Relaxed structures from a DFT study of an N dangling bond (backed by two Si) near the interface of Si3N4 on the polar faces of GaN

They can include metastable forms and reference structures, such as a clean host or a free molecule. Learned potentials proposed many of the starting structures, and made any amorphous part.

A reaction's end (Ga75H22N146Si50, net moment 1 μB), relaxed in r2SCAN:
293
Lattice="11.4786 0 0 -0.4415 11.4701 0 -0.2932 -0.2245 23.9293" pbc="T T T"
H 7.243 10.305 0.024
N 10.162 1.239 0.443
N 0.031 6.638 0.552
N 9.185 4.411 0.69
N 1.687 0.439 0.842
N 6.994 1.972 0.798
N 3.84 2.723 0.845
N 0.762 3.574 0.843
N 6.131 4.986 0.765
N 2.168 8.863 0.831
N 10.539 9.641 0.784
N 4.303 11.098 0.784
N 3.057 5.782 0.867
N 8.304 7.361 0.929
N 5.265 8.084 0.894
N 7.418 10.409 1.012
Ga 8.74 2.504 1.251
Ga 9.233 10.979 1.315
Ga 6.531 0.279 1.448
Ga 0.404 1.685 1.359
Ga 5.694 3.177 1.41
Ga 10.95 4.882 1.424
Ga 4.752 6.267 1.415
Ga 1.784 7.036 1.367
Ga 10.134 7.847 1.351
Ga 0.842 10.189 1.385
Ga 3.373 0.908 1.456
Ga 2.583 4.093 1.469
Ga 7.845 5.566 1.461
Ga 3.917 9.344 1.491
Ga 6.999 8.62 1.559
N 0.356 1.745 3.337
N 8.797 2.508 3.27
N 10.967 4.836 3.343
N 10.106 7.851 3.312
N 9.221 10.941 3.296
N 6.534 0.2 3.401
N 3.474 0.952 3.406
N 5.655 3.264 3.37
N 2.571 4.006 3.411
N 7.875 5.553 3.381
N 4.815 6.32 3.385
N 1.693 7.093 3.353
N 3.91 9.367 3.411
N 0.815 10.127 3.36
N 7.002 8.616 3.463
Ga 1.682 0.454 3.987
Ga 10.092 1.24 3.99
Ga 7.013 1.999 3.96
Ga 3.902 2.737 4.029
Ga 0.803 3.512 3.999
Ga 9.211 4.27 3.983
Ga 6.102 5.033 4.021
Ga 3.025 5.81 3.984
Ga -0.052 6.606 4.017
Ga 8.351 7.338 4.016
Ga 2.122 8.865 4.021
Ga 10.531 9.651 3.974
Ga 7.457 10.431 4.005
Ga 5.229 8.086 4.057
Ga 4.344 11.16 4.055
N 7.008 1.988 5.931
N 9.215 4.275 5.934
N 3.022 5.805 5.949
N 10.529 9.648 5.934
N 1.688 0.458 5.96
N 10.093 1.224 5.955
N 3.902 2.743 5.979
N 0.81 3.511 5.955
N 6.115 5.033 5.963
N -0.066 6.583 5.963
N 8.344 7.344 5.957
N 5.227 8.095 5.991
N 2.131 8.875 5.969
N 7.454 10.415 5.958
N 4.343 11.16 5.998
Ga 6.56 0.209 6.598
Ga 3.446 0.965 6.621
Ga 0.38 1.732 6.623
Ga 8.763 2.493 6.585
Ga 5.674 3.244 6.593
Ga 2.577 4.023 6.601
Ga 10.98 4.788 6.591
Ga 7.884 5.553 6.564
Ga 4.784 6.299 6.6
Ga 1.713 7.085 6.593
Ga 10.103 7.878 6.6
Ga 7.004 8.625 6.575
Ga 3.895 9.371 6.61
Ga 0.809 10.151 6.619
Ga 9.217 10.912 6.608
N 8.759 2.495 8.538
N 5.667 3.234 8.545
N 10.993 4.788 8.543
N 7.88 5.563 8.501
N 4.788 6.285 8.548
N 1.719 7.083 8.535
N 10.11 7.902 8.549
N 6.998 8.625 8.519
N 3.894 9.354 8.549
N 6.548 0.192 8.56
N 3.446 0.964 8.577
N 0.39 1.726 8.596
N 2.578 4.015 8.56
N 0.818 10.146 8.589
N 9.216 10.908 8.568
Ga 9.205 4.298 9.127
Ga -0.053 6.598 9.137
Ga 8.336 7.352 9.119
Ga 5.235 8.079 9.139
Ga 10.087 1.225 9.194
Ga 6.994 1.977 9.188
Ga 3.898 2.747 9.218
Ga 0.834 3.512 9.242
Ga 6.129 5.014 9.158
Ga 3.014 5.796 9.201
Ga 2.135 8.854 9.217
Ga 7.445 10.395 9.185
Ga 4.319 11.138 9.175
Ga 1.707 0.44 9.281
Ga 10.547 9.677 9.281
N 8.347 7.371 11.034
N 10.065 1.239 11.133
N 9.198 4.335 11.051
N 6.143 4.978 11.111
N -0.059 6.63 11.056
N 5.248 8.039 11.074
N 4.279 11.087 11.112
N 6.995 1.956 11.157
N 3.897 2.749 11.176
N 0.829 3.524 11.241
N 3.006 5.792 11.151
N 2.149 8.822 11.171
N 7.433 10.39 11.153
N 1.716 0.422 11.261
N 10.555 9.737 11.311
Ga 6.479 0.149 11.709
Ga 8.777 2.56 11.698
Ga 10.96 4.864 11.652
Ga 7.873 5.619 11.716
Ga 4.798 6.245 11.706
Ga 10.093 7.893 11.73
Ga 7.001 8.582 11.698
Ga 3.933 9.274 11.746
Ga 5.669 3.211 11.774
Ga 1.674 7.044 11.816
Ga 3.487 0.953 11.866
Ga 0.352 1.706 11.852
Ga 2.606 4.041 11.925
Ga 9.131 10.995 11.865
Ga 0.932 10.094 11.999
H 3.742 1.104 13.443
H 0.208 1.53 13.39
N 6.119 -0.008 13.545
N 8.947 2.944 13.55
N 10.786 5.195 13.584
N 8.079 5.769 13.633
N 5.01 6.091 13.605
N 9.999 7.814 13.627
N 6.987 8.276 13.587
N 1.406 7.1 13.741
N 4.063 8.669 13.733
N 2.96 4.246 13.815
N 9.042 -0.013 13.923
N 5.581 3.119 13.883
N 1.56 9.786 13.926
H -0.024 4.529 14.001
H 6.553 3.376 14.099
Si 9.147 4.566 14.084
Si 8.402 7.413 14.147
H 4.263 9.606 14.12
Si 5.501 7.601 14.191
Si -0.219 6.828 14.266
Si 4.565 4.64 14.369
H 0.444 2.666 14.451
Si 2.386 8.318 14.476
H 9.344 10.964 14.481
Si 5.637 1.32 14.577
Si 6.981 11.158 14.607
Si 8.855 1.703 14.709
N 0.54 3.405 15.153
Si 0.865 10.554 15.216
N 7.277 1.357 15.283
Si 2.146 3.936 15.278
N 1.53 0.76 15.457
N 10.645 10.648 15.654
N 9.197 4.319 15.752
N 4.666 0.469 15.895
N 10.112 1.83 15.909
N 3.311 2.757 15.885
N 5.706 7.632 15.9
N 8.47 7.848 15.854
N 6.607 10.165 15.92
N -0.393 6.78 16.015
N 4.704 4.809 16.096
Si 3.013 1.15 16.233
Si 10.608 3.457 16.184
N 2.822 8.031 16.157
Si -0.08 0.797 16.276
H 9.031 5.11 16.362
N 1.95 5.267 16.405
Si 7.043 8.576 16.443
N 1.238 9.923 16.819
Si 9.801 7.575 16.9
Si 4.382 7.924 16.886
Si 5.298 10.864 16.906
Si 4.509 3.335 17.031
H 6.423 2.086 17.071
Si 3.452 5.413 17.205
Si 0.494 5.757 17.162
Si -0.382 10.18 17.271
N 4.277 9.566 17.493
N 11.074 4.212 17.619
Si 2.516 9.2 17.601
N 5.691 2.359 17.731
N 2.556 1.537 17.809
H 6.812 6.037 17.846
N 10.281 8.911 17.936
N -0.133 0.296 17.986
N 9.396 6.427 18.094
N 4.08 6.71 18.101
N 6.861 0.12 18.171
N 3.502 4.055 18.236
N 7.09 8.765 18.154
H 2.374 11.19 18.338
H 8.771 2.131 18.627
N 0.602 6.75 18.595
H 3.043 10.938 18.583
Si 7.928 5.983 18.803
Si 2.655 2.767 18.944
Si 7.381 10.359 18.882
N 9.662 2.201 19.112
Si 10.069 3.886 19.061
Si 5.927 1.277 19.158
N 8.359 4.419 19.345
N 2.111 8.845 19.34
Si 10.386 0.68 19.406
Si 10.565 6.514 19.379
N 8.986 10.676 19.503
Si 10.113 9.298 19.64
Si 6.508 8.125 19.721
Si 4.279 6.277 19.825
Si 1.606 7.273 19.947
N 4.995 -0.057 19.973
N 1.298 3.049 19.988
N 3.816 2.299 20.104
N 10.927 4.982 20.087
N 5.436 4.904 20.175
N 2.568 5.871 20.284
N 7.502 6.86 20.253
N 9.901 7.776 20.322
N 4.9 7.926 20.278
N 6.648 9.755 20.321
N 6.403 2.474 20.377
Si 7.119 4.037 20.447
N 2.149 0.336 20.525
Si 1.125 4.669 20.629
N -0.024 9.896 20.59
Si 1.718 10.075 20.578
Si 3.781 0.752 20.811
Si 4.894 3.37 20.752
Si 4.789 9.73 20.818
N 10.995 0.942 21.133
Si 1.135 1.609 21.059
H -0.386 10.708 21.108
Si 8.697 7.376 21.476
H 0.162 8.24 21.526
N 0.703 7.376 21.571
N 3.143 9.886 21.677
Si 7.268 10.099 21.921
N 8.368 0.289 22.148
N 7.366 4.303 22.183
N 0.774 4.841 22.336
N 8.209 8.75 22.328
N 4.513 3.643 22.411
N 9.547 6.033 22.371
N 5.536 10.149 22.413
H 7.569 0.828 22.505
N 4.089 0.951 22.483
Si 9.809 1.264 22.495
N 1.678 2.309 22.548
N 10.125 3.04 22.523
H 5.498 6.126 22.567
Si -0.164 6.248 22.659
Si 8.972 4.401 22.843
Si 5.786 4.727 22.943
Si 4.055 10.834 22.964
Si 3.428 2.414 23.054
Si 0.383 3.36 23.05
H 1.931 8.635 23.738
H 10.173 9.4 23.692
H 7.957 7.289 23.847
H 5.011 7.913 23.804

A reaction's end (Ga75H22N146Si50, net moment 1 μB), relaxed in r2SCAN:
293
Lattice="11.4786 0 0 -0.4415 11.4701 0 -0.2932 -0.2245 23.9293" pbc="T T T"
H 7.242 10.304 0.024
N 10.162 1.239 0.443
N 0.031 6.638 0.552
N 9.184 4.411 0.69
N 1.687 0.439 0.842
N 6.994 1.972 0.799
N 3.84 2.723 0.845
N 0.762 3.574 0.843
N 6.13 4.986 0.765
N 2.168 8.863 0.831
N 10.539 9.641 0.783
N 4.303 11.098 0.784
N 3.057 5.782 0.867
N 8.303 7.361 0.929
N 5.265 8.084 0.894
N 7.418 10.409 1.012
Ga 8.74 2.504 1.251
Ga 9.233 10.979 1.315
Ga 6.53 0.279 1.449
Ga 0.403 1.685 1.359
Ga 5.693 3.178 1.411
Ga 10.95 4.882 1.424
Ga 4.752 6.267 1.415
Ga 1.784 7.036 1.368
Ga 10.133 7.847 1.351
Ga 0.842 10.189 1.385
Ga 3.373 0.908 1.456
Ga 2.583 4.093 1.469
Ga 7.845 5.565 1.461
Ga 3.917 9.344 1.491
Ga 6.998 8.62 1.559
N 0.356 1.745 3.337
N 8.797 2.508 3.27
N 10.967 4.836 3.343
N 10.106 7.85 3.312
N 9.221 10.941 3.296
N 6.533 0.2 3.402
N 3.474 0.952 3.406
N 5.655 3.264 3.371
N 2.57 4.006 3.411
N 7.875 5.553 3.381
N 4.815 6.32 3.385
N 1.693 7.093 3.353
N 3.91 9.367 3.411
N 0.815 10.127 3.36
N 7.002 8.616 3.463
Ga 1.682 0.454 3.987
Ga 10.092 1.24 3.99
Ga 7.013 1.999 3.96
Ga 3.901 2.737 4.029
Ga 0.803 3.512 3.999
Ga 9.21 4.27 3.983
Ga 6.102 5.033 4.021
Ga 3.025 5.81 3.984
Ga -0.052 6.606 4.017
Ga 8.351 7.338 4.017
Ga 2.122 8.865 4.021
Ga 10.531 9.651 3.974
Ga 7.457 10.431 4.005
Ga 5.229 8.086 4.057
Ga 4.344 11.16 4.055
N 7.007 1.988 5.931
N 9.215 4.275 5.934
N 3.022 5.805 5.949
N 10.529 9.648 5.934
N 1.688 0.458 5.96
N 10.093 1.224 5.955
N 3.902 2.743 5.979
N 0.809 3.511 5.955
N 6.115 5.033 5.963
N -0.066 6.583 5.963
N 8.343 7.344 5.958
N 5.227 8.095 5.991
N 2.13 8.875 5.969
N 7.454 10.415 5.958
N 4.343 11.16 5.999
Ga 6.56 0.209 6.598
Ga 3.446 0.965 6.621
Ga 0.38 1.732 6.623
Ga 8.763 2.492 6.585
Ga 5.673 3.243 6.593
Ga 2.577 4.023 6.601
Ga 10.98 4.788 6.591
Ga 7.884 5.553 6.564
Ga 4.784 6.299 6.601
Ga 1.713 7.085 6.593
Ga 10.103 7.878 6.6
Ga 7.004 8.625 6.575
Ga 3.895 9.371 6.611
Ga 0.809 10.151 6.619
Ga 9.216 10.912 6.608
N 8.759 2.495 8.538
N 5.667 3.234 8.545
N 10.993 4.788 8.543
N 7.88 5.563 8.501
N 4.788 6.285 8.548
N 1.719 7.083 8.535
N 10.11 7.902 8.549
N 6.998 8.625 8.519
N 3.894 9.354 8.549
N 6.548 0.192 8.56
N 3.446 0.964 8.577
N 0.389 1.726 8.595
N 2.578 4.015 8.56
N 0.818 10.145 8.589
N 9.216 10.907 8.568
Ga 9.205 4.298 9.128
Ga -0.054 6.598 9.137
Ga 8.336 7.351 9.119
Ga 5.235 8.079 9.139
Ga 10.087 1.225 9.194
Ga 6.994 1.976 9.188
Ga 3.898 2.747 9.218
Ga 0.833 3.512 9.242
Ga 6.129 5.014 9.158
Ga 3.014 5.796 9.201
Ga 2.135 8.854 9.217
Ga 7.445 10.395 9.185
Ga 4.319 11.138 9.175
Ga 1.707 0.44 9.281
Ga 10.546 9.677 9.281
N 8.347 7.371 11.034
N 10.065 1.239 11.133
N 9.198 4.335 11.051
N 6.143 4.978 11.111
N -0.059 6.63 11.056
N 5.248 8.039 11.074
N 4.278 11.087 11.112
N 6.995 1.956 11.157
N 3.897 2.749 11.176
N 0.829 3.524 11.241
N 3.006 5.792 11.151
N 2.149 8.822 11.171
N 7.432 10.39 11.154
N 1.716 0.422 11.26
N 10.555 9.737 11.311
Ga 6.478 0.149 11.71
Ga 8.776 2.56 11.698
Ga 10.96 4.864 11.652
Ga 7.873 5.618 11.716
Ga 4.798 6.245 11.707
Ga 10.093 7.893 11.73
Ga 7.001 8.582 11.698
Ga 3.933 9.274 11.746
Ga 5.669 3.211 11.774
Ga 1.674 7.044 11.816
Ga 3.486 0.953 11.866
Ga 0.352 1.706 11.851
Ga 2.606 4.041 11.925
Ga 9.131 10.995 11.866
Ga 0.932 10.094 11.999
H 3.737 1.102 13.442
H 0.207 1.53 13.389
N 6.119 -0.007 13.545
N 8.948 2.944 13.55
N 10.786 5.195 13.584
N 8.079 5.769 13.633
N 5.01 6.09 13.605
N 9.999 7.814 13.627
N 6.987 8.276 13.587
N 1.406 7.1 13.741
N 4.063 8.669 13.734
N 2.96 4.246 13.815
N 9.042 -0.013 13.923
N 5.582 3.119 13.883
N 1.56 9.786 13.926
H -0.024 4.529 14.001
H 6.553 3.377 14.099
Si 9.147 4.566 14.084
Si 8.402 7.413 14.147
H 4.263 9.606 14.12
Si 5.501 7.601 14.192
Si -0.219 6.828 14.266
H 0.445 2.666 14.45
Si 4.565 4.64 14.369
Si 2.387 8.318 14.476
H 9.344 10.963 14.481
Si 5.639 1.321 14.578
Si 6.982 11.159 14.608
Si 8.856 1.703 14.709
N 0.54 3.405 15.153
Si 0.866 10.554 15.216
N 7.279 1.358 15.284
Si 2.146 3.936 15.278
N 1.531 0.76 15.457
N 10.646 10.648 15.654
N 9.197 4.319 15.752
N 4.667 0.47 15.895
N 10.113 1.83 15.909
N 3.311 2.757 15.885
N 5.707 7.632 15.9
N 8.471 7.848 15.854
N 6.607 10.165 15.92
N -0.393 6.78 16.015
N 4.705 4.809 16.096
Si 3.013 1.15 16.233
Si 10.609 3.457 16.184
N 2.822 8.03 16.157
Si -0.079 0.797 16.276
H 9.03 5.108 16.362
N 1.95 5.267 16.405
Si 7.044 8.576 16.443
N 1.238 9.922 16.819
Si 9.801 7.575 16.9
Si 4.383 7.924 16.886
Si 5.298 10.863 16.906
Si 4.509 3.336 17.031
H 6.424 2.087 17.072
Si 3.452 5.414 17.205
Si 0.494 5.757 17.162
Si -0.382 10.179 17.271
N 4.277 9.566 17.493
N 11.075 4.212 17.619
Si 2.516 9.199 17.601
N 5.691 2.36 17.731
N 2.556 1.537 17.809
H 6.812 6.037 17.846
N 10.28 8.911 17.936
N -0.133 0.295 17.986
N 9.396 6.427 18.094
N 4.08 6.71 18.101
N 6.861 0.12 18.172
N 3.503 4.056 18.236
N 7.09 8.765 18.154
H 2.374 11.188 18.337
H 8.771 2.131 18.627
N 0.602 6.75 18.595
H 3.043 10.938 18.584
Si 7.928 5.983 18.803
Si 2.656 2.767 18.944
Si 7.381 10.359 18.882
N 9.663 2.201 19.111
Si 10.07 3.886 19.061
Si 5.927 1.277 19.158
N 8.359 4.419 19.346
N 2.111 8.845 19.34
Si 10.386 0.68 19.405
Si 10.565 6.514 19.379
N 8.986 10.676 19.503
Si 10.113 9.298 19.639
Si 6.508 8.125 19.721
Si 4.279 6.277 19.825
Si 1.607 7.273 19.947
N 4.995 -0.057 19.973
N 1.299 3.049 19.988
N 3.816 2.299 20.104
N 10.928 4.982 20.087
N 5.436 4.904 20.176
N 2.568 5.871 20.284
N 7.502 6.86 20.253
N 9.901 7.776 20.322
N 4.9 7.926 20.278
N 6.648 9.755 20.321
N 6.403 2.474 20.377
Si 7.119 4.037 20.447
N 2.149 0.336 20.525
Si 1.125 4.669 20.629
N -0.024 9.896 20.59
Si 1.719 10.075 20.578
Si 3.781 0.752 20.811
Si 4.895 3.37 20.752
Si 4.789 9.73 20.818
N 10.995 0.942 21.133
Si 1.135 1.609 21.059
H -0.386 10.708 21.107
Si 8.697 7.376 21.476
H 0.163 8.24 21.527
N 0.703 7.376 21.571
N 3.143 9.886 21.677
Si 7.268 10.099 21.921
N 8.368 0.29 22.148
N 7.366 4.303 22.183
N 0.774 4.841 22.336
N 8.209 8.75 22.328
N 4.513 3.643 22.411
N 9.547 6.033 22.371
N 5.536 10.149 22.413
H 7.568 0.83 22.5
N 4.089 0.951 22.483
Si 9.809 1.264 22.495
N 1.678 2.309 22.548
N 10.125 3.04 22.523
H 5.497 6.126 22.567
Si -0.164 6.248 22.659
Si 8.972 4.401 22.843
Si 5.786 4.727 22.943
Si 4.055 10.834 22.964
Si 3.428 2.414 23.054
Si 0.383 3.36 23.05
H 1.931 8.635 23.738
H 10.173 9.4 23.692
H 7.957 7.289 23.848
H 5.011 7.913 23.804

A reaction's end (Ga75H22N146Si50, net moment 1 μB), relaxed in r2SCAN:
293
Lattice="11.4786 0 0 -0.4415 11.4701 0 -0.2932 -0.2245 23.9293" pbc="T T T"
H 7.24 10.312 0.026
N 10.164 1.234 0.448
N 0.036 6.632 0.545
N 9.186 4.407 0.69
N 1.69 0.436 0.842
N 6.997 1.969 0.799
N 3.844 2.718 0.846
N 0.764 3.571 0.842
N 6.132 4.983 0.762
N 2.171 8.861 0.831
N 10.542 9.639 0.783
N 4.309 11.095 0.79
N 3.06 5.779 0.864
N 8.307 7.358 0.927
N 5.267 8.082 0.894
N 7.421 10.408 1.014
Ga 8.741 2.502 1.255
Ga 10.137 7.843 1.347
Ga 9.236 10.975 1.318
Ga 0.407 1.682 1.362
Ga 5.697 3.175 1.412
Ga 10.952 4.879 1.422
Ga 4.754 6.265 1.414
Ga 1.787 7.033 1.365
Ga 0.845 10.186 1.386
Ga 6.534 0.278 1.454
Ga 3.376 0.904 1.459
Ga 2.586 4.09 1.468
Ga 7.847 5.564 1.459
Ga 3.92 9.341 1.494
Ga 7.001 8.618 1.559
N 0.358 1.745 3.338
N 8.799 2.508 3.272
N 10.969 4.836 3.341
N 10.109 7.85 3.31
N 9.223 10.941 3.298
N 6.536 0.201 3.405
N 3.476 0.952 3.408
N 5.657 3.264 3.371
N 2.572 4.006 3.409
N 7.877 5.553 3.379
N 4.817 6.32 3.384
N 1.695 7.093 3.351
N 3.912 9.367 3.413
N 0.817 10.127 3.36
N 7.005 8.616 3.463
Ga 1.684 0.453 3.989
Ga 10.094 1.24 3.993
Ga 7.015 2 3.963
Ga 3.903 2.738 4.03
Ga 0.805 3.513 3.999
Ga 9.213 4.271 3.983
Ga 6.104 5.034 4.021
Ga 3.027 5.811 3.984
Ga -0.049 6.606 4.016
Ga 8.354 7.338 4.016
Ga 2.124 8.865 4.021
Ga 10.533 9.65 3.975
Ga 7.459 10.431 4.007
Ga 5.232 8.086 4.058
Ga 4.346 11.16 4.057
N 7.009 1.991 5.933
N 9.217 4.278 5.934
N 3.023 5.808 5.948
N 10.53 9.65 5.935
N 1.689 0.46 5.961
N 10.095 1.227 5.956
N 3.904 2.747 5.979
N 0.811 3.514 5.955
N 6.117 5.036 5.962
N -0.064 6.586 5.962
N 8.346 7.347 5.956
N 5.229 8.098 5.991
N 2.131 8.879 5.969
N 7.456 10.417 5.958
N 4.345 11.163 5.999
Ga 6.562 0.211 6.599
Ga 3.448 0.969 6.622
Ga 0.381 1.735 6.624
Ga 8.765 2.496 6.587
Ga 5.675 3.247 6.594
Ga 2.578 4.027 6.601
Ga 10.982 4.792 6.592
Ga 7.886 5.556 6.564
Ga 4.785 6.303 6.6
Ga 1.714 7.088 6.594
Ga 10.105 7.881 6.601
Ga 7.006 8.627 6.576
Ga 3.896 9.374 6.611
Ga 0.81 10.154 6.621
Ga 9.218 10.914 6.61
N 8.761 2.5 8.539
N 5.669 3.24 8.544
N 10.994 4.794 8.543
N 7.881 5.569 8.501
N 4.789 6.291 8.546
N 1.719 7.091 8.534
N 6.999 8.63 8.518
N 3.894 9.36 8.549
N 6.549 0.197 8.56
N 3.447 0.97 8.576
N 0.391 1.731 8.597
N 2.579 4.022 8.56
N 10.111 7.908 8.55
N 0.818 10.152 8.591
N 9.216 10.912 8.57
Ga 9.207 4.304 9.128
Ga -0.052 6.605 9.141
Ga 8.336 7.358 9.122
Ga 5.236 8.085 9.139
Ga 10.088 1.231 9.195
Ga 6.995 1.981 9.189
Ga 3.899 2.754 9.217
Ga 0.835 3.518 9.243
Ga 6.13 5.021 9.157
Ga 3.014 5.804 9.201
Ga 2.136 8.861 9.221
Ga 7.445 10.399 9.187
Ga 4.319 11.144 9.175
Ga 1.709 0.446 9.282
Ga 10.547 9.683 9.284
N 8.347 7.38 11.036
N 10.066 1.247 11.135
N 9.2 4.343 11.051
N 6.142 4.987 11.108
N 3.006 5.805 11.147
N -0.057 6.639 11.06
N 5.248 8.048 11.073
N 4.278 11.096 11.11
N 6.994 1.962 11.157
N 3.897 2.759 11.173
N 0.828 3.53 11.241
N 2.148 8.834 11.174
N 7.43 10.395 11.154
N 1.72 0.432 11.264
N 10.555 9.746 11.315
Ga 6.476 0.155 11.713
Ga 8.775 2.567 11.696
Ga 10.962 4.872 11.653
Ga 7.872 5.625 11.714
Ga 4.798 6.255 11.705
Ga 10.093 7.901 11.735
Ga 6.999 8.588 11.704
Ga 3.933 9.283 11.75
Ga 5.67 3.22 11.774
Ga 1.677 7.056 11.824
Ga 3.493 0.966 11.86
Ga 0.354 1.713 11.851
Ga 2.604 4.056 11.923
Ga 9.127 11.003 11.864
Ga 0.932 10.105 12.005
H 3.781 1.124 13.447
H 0.215 1.517 13.391
N 6.099 -0.017 13.545
N 8.944 2.953 13.548
N 10.795 5.201 13.586
N 8.081 5.774 13.63
N 5.012 6.103 13.601
N 9.995 7.82 13.633
N 6.982 8.282 13.594
N 1.403 7.132 13.746
N 4.061 8.687 13.728
N 2.952 4.269 13.799
N 9.02 -0.001 13.919
N 5.578 3.131 13.863
N 1.558 9.82 13.934
H -0.013 4.536 14.001
H 6.549 3.379 14.088
Si 9.15 4.574 14.081
Si 8.397 7.416 14.149
H 4.269 9.621 14.115
Si 5.491 7.612 14.199
Si -0.216 6.839 14.268
H 0.445 2.655 14.446
Si 4.558 4.648 14.352
Si 2.389 8.346 14.491
H 9.318 10.971 14.472
Si 5.591 1.318 14.565
Si 6.962 11.165 14.61
Si 8.825 1.714 14.704
N 0.552 3.387 15.154
Si 0.854 10.561 15.234
N 7.247 1.366 15.274
Si 2.172 3.904 15.265
N 1.513 0.766 15.532
N 9.203 4.325 15.748
N 10.62 10.645 15.653
N 3.356 2.721 15.848
N 4.658 0.444 15.914
N 10.085 1.835 15.908
N 5.685 7.644 15.909
N 8.46 7.836 15.859
N 6.616 10.17 15.928
N -0.394 6.778 16.017
N 4.708 4.816 16.085
Si 10.613 3.457 16.173
N 2.821 8.093 16.161
Si -0.128 0.788 16.264
Si 3.024 1.155 16.263
H 9.043 5.114 16.36
N 1.957 5.253 16.395
Si 7.033 8.572 16.447
N 1.198 9.892 16.826
Si 9.793 7.562 16.901
Si 4.348 7.931 16.898
Si 5.31 10.861 16.922
Si 4.535 3.329 16.975
H 6.406 2.039 17.068
Si 3.451 5.388 17.204
Si 0.505 5.755 17.153
Si -0.413 10.166 17.27
N 4.328 9.561 17.548
N 11.081 4.199 17.614
N 5.677 2.337 17.723
Si 2.548 9.353 17.676
H 6.813 6.032 17.844
N 2.555 1.3 17.942
N 10.252 8.906 17.941
N -0.129 0.298 17.997
H 1.671 0.817 18.133
N 9.4 6.412 18.095
N 4.068 6.686 18.101
N 6.874 0.123 18.183
N 3.492 3.983 18.195
N 7.099 8.758 18.16
H 2.633 11.037 18.237
H 8.765 2.119 18.63
N 0.603 6.747 18.591
Si 7.928 5.975 18.802
Si 7.38 10.35 18.889
Si 2.685 2.716 18.954
N 9.657 2.192 19.114
Si 10.067 3.877 19.051
Si 5.918 1.263 19.164
N 8.361 4.41 19.341
Si 10.37 0.673 19.429
Si 10.571 6.498 19.378
N 2.119 8.85 19.366
N 8.986 10.667 19.511
Si 10.11 9.284 19.65
Si 6.508 8.115 19.721
Si 4.28 6.269 19.821
Si 1.612 7.264 19.936
N 4.991 -0.084 19.968
N 1.316 3.012 19.975
N 3.847 2.266 20.099
N 10.938 4.961 20.078
N 5.433 4.887 20.164
N 2.566 5.848 20.269
N 7.503 6.848 20.254
N 9.905 7.758 20.323
N 4.902 7.911 20.281
N 6.65 9.742 20.326
N 6.413 2.461 20.377
Si 7.124 4.026 20.444
N 2.146 0.313 20.546
Si 1.135 4.648 20.615
N -0.03 9.883 20.603
Si 1.719 10.058 20.603
Si 3.784 0.718 20.813
Si 4.906 3.354 20.755
Si 4.789 9.719 20.818
N 10.993 0.934 21.142
Si 1.136 1.588 21.074
H -0.394 10.692 21.121
Si 8.7 7.362 21.475
H 0.169 8.224 21.523
N 0.711 7.361 21.564
N 3.148 9.877 21.696
Si 7.27 10.085 21.925
N 8.37 0.278 22.154
N 7.367 4.296 22.18
N 0.781 4.825 22.325
N 8.216 8.737 22.327
N 4.516 3.631 22.409
N 9.553 6.018 22.366
N 5.541 10.138 22.417
H 7.568 0.815 22.507
N 4.094 0.94 22.484
Si 9.806 1.256 22.507
N 1.681 2.301 22.55
N 10.125 3.031 22.526
H 5.495 6.116 22.56
Si -0.156 6.235 22.651
Si 8.973 4.392 22.843
Si 5.787 4.72 22.942
Si 4.063 10.825 22.971
Si 3.434 2.402 23.056
Si 0.385 3.352 23.05
H 1.937 8.635 23.739
H 10.177 9.397 23.691
H 7.959 7.291 23.845
H 5.012 7.914 23.804
